Relaxed structures from a DFT study of interstitial H in amorphous In-Ga oxide (In:Ga = 2:1)

They can include metastable forms and reference structures, such as a clean host or a free molecule. Learned potentials proposed many of the starting structures, and made any amorphous part.

A periodic cell (Ga24In48O108), relaxed in r2SCAN:
180
Lattice="13.1454 0 0 0 13.1454 0 0 0 13.1454" pbc="T T T"
Ga 4.774 2.728 0.086
In 7.498 0.809 0.161
Ga 10.782 2.627 0.212
O 11.873 6.018 0.31
O 4.534 6.643 0.428
O 9.64 8.219 0.514
O 2.312 8.621 0.523
O 3.344 11.688 0.647
O 11.275 10.705 0.658
O 8.963 12.659 0.739
In 12.197 12.663 0.703
O 7.07 5.347 0.853
O 1.577 5.955 0.94
O 7.21 9.757 0.928
O 5.84 12.66 0.855
O 0.679 0.976 1.049
O 3.756 1.243 1.012
O 9.051 2.192 0.998
In 9.193 10.613 1.008
O 6.337 2.353 1.08
In 7.761 7.464 1.11
O 3.863 4 1.232
In 13.084 4.593 1.391
In 5.233 10.656 1.43
O 0.686 11.281 1.597
O 12.753 8.18 1.765
In 10.916 7.015 1.872
O 11.468 3.143 1.955
In 7.918 3.75 2.03
Ga 12.536 9.97 1.955
In 2.218 12.939 2.018
In 5.363 5.648 2.222
In 2.81 7.525 2.204
O 4.399 8.942 2.348
In 5.327 0.962 2.492
O 9.316 5.532 2.539
O 11.433 0.09 2.628
In 9.269 0.644 2.567
O 1.14 3.453 2.721
Ga 2.907 3.837 2.79
O 6.733 7.209 2.846
In 12.895 1.774 2.874
O 9.253 11.366 3.011
O 12.198 5.643 3.151
O 6.234 4.124 3.295
O 3.44 5.634 3.273
O 9.975 8.146 3.339
O 7.138 0.692 3.468
O 5.971 10.976 3.545
O 3.845 12.872 3.477
O 8.983 2.779 3.64
O 11.889 10.28 3.647
In 10.576 4.158 3.739
O 1.266 0.585 3.835
O 3.874 2.587 3.823
O 1.731 7.754 3.933
Ga 0.251 6.638 4.104
In 5.624 8.733 4.052
Ga 10.858 11.849 4.06
In 8.554 6.883 4.296
O 1.617 10.872 4.513
In 7.935 10.887 4.522
O 12.015 2.699 4.612
Ga 4.469 11.523 4.614
O 9.675 0.263 4.677
Ga 10.869 9.011 4.729
O 7.582 8.798 4.861
O 4.71 7.15 5.015
Ga 0.746 12.333 5.024
In 8.02 1.602 5.146
In 5.266 3.715 5.052
O 1.306 5.449 5.084
Ga 2.957 6.463 5.231
O 12.428 7.816 5.195
In 3.105 1.195 5.274
O 4.221 9.864 5.262
O 9.892 5.326 5.394
O 10.051 10.624 5.411
O 12.113 12.53 5.408
O 7.231 5.842 5.492
In 1.141 9.202 5.566
In 0.293 3.743 5.76
In 11.131 1.189 5.971
O 9.842 8.023 6.076
O 4.313 12.647 6.109
O 6.919 3.1 6.152
O 4.108 5.119 6.227
O 1.932 2.695 6.379
Ga 5.757 6.423 6.418
O 7.3 10.834 6.491
O 1.672 13.09 6.483
O 4.536 2.263 6.571
In 11.251 6.576 6.575
O 2.415 7.762 6.564
O 9.583 2.506 6.707
In 8.314 4.533 6.779
O 12.616 9.993 6.886
O 7.353 0.627 6.952
O 12.262 4.854 6.997
In 8.21 8.991 7.072
O 5.935 8.13 7.233
In 3.993 9.119 7.171
O 12.477 2.121 7.307
In 10.927 11.198 7.256
O 2.144 10.407 7.465
Ga 3.083 12.051 7.454
O 10.327 0.004 7.666
Ga 6.071 2.046 7.735
In 3.273 3.824 7.65
In 6.338 12.088 7.75
O 6.455 5.402 7.892
Ga 8.927 1.247 8.044
In 1.043 1.311 8.057
O 4.567 11.061 8.221
In 11.236 3.55 8.302
Ga 0.569 10.043 8.373
O 9.498 10.192 8.397
O 9.493 4.783 8.507
O 11.165 7.011 8.611
O 7.622 2.435 8.768
O 8.2 7.626 8.758
O 2.616 0.037 8.887
O 2.15 5.296 8.864
O 5.44 0.649 8.989
O 4.872 3.252 8.996
O 2.16 2.714 9.144
O 0.621 8.368 9.129
O 3.919 8.497 9.211
Ga 9.498 6.471 9.269
In 6.142 7.708 9.271
O 10.138 2.013 9.47
Ga 5.926 4.663 9.484
In 2.338 7.231 9.507
O 12.959 11.284 9.451
O 7.648 12.212 9.486
O 12.501 3.982 9.913
Ga 12.254 7.659 9.931
Ga 1.181 4.162 9.972
O 6.352 9.644 9.978
Ga 8.993 11.012 9.957
In 3.77 1.632 10.106
O 0.124 1.061 10.177
O 5.237 6.211 10.318
In 4.386 10.437 10.267
Ga 6.462 0.162 10.507
In 11.261 0.622 10.508
In 1.368 12.419 10.456
In 8.58 2.986 10.606
O 7.324 4.576 10.672
O 10.464 11.904 10.679
O 11.063 8.773 10.809
O 13.082 6.443 11.04
O 2.49 10.743 10.963
O 9.877 6.406 11.069
O 7.804 1.139 11.329
In 11.949 10.56 11.372
O 5.314 12.066 11.356
O 1.87 3.719 11.635
In 11.559 5.007 11.581
O 2.674 6.965 11.558
O 8.822 9.948 11.551
O 2.549 0.663 11.663
O 5.08 1.439 11.795
Ga 9.562 8.123 11.76
O 10.013 3.636 11.988
O 4.78 4.132 11.994
In 6.818 9.557 11.973
In 6.267 5.66 12.117
O 7.433 7.523 12.139
O 0.14 12.043 12.143
In 0.816 1.908 12.222
O 0.23 9.287 12.165
O 4.764 9.512 12.401
O 11.404 1.031 12.584
Ga 3.742 8.041 12.617
In 3.034 5.127 12.673
Ga 4.264 13.063 12.73
O 12.603 3.436 12.803
In 1.71 10.55 12.939
In 0.437 7.418 12.952
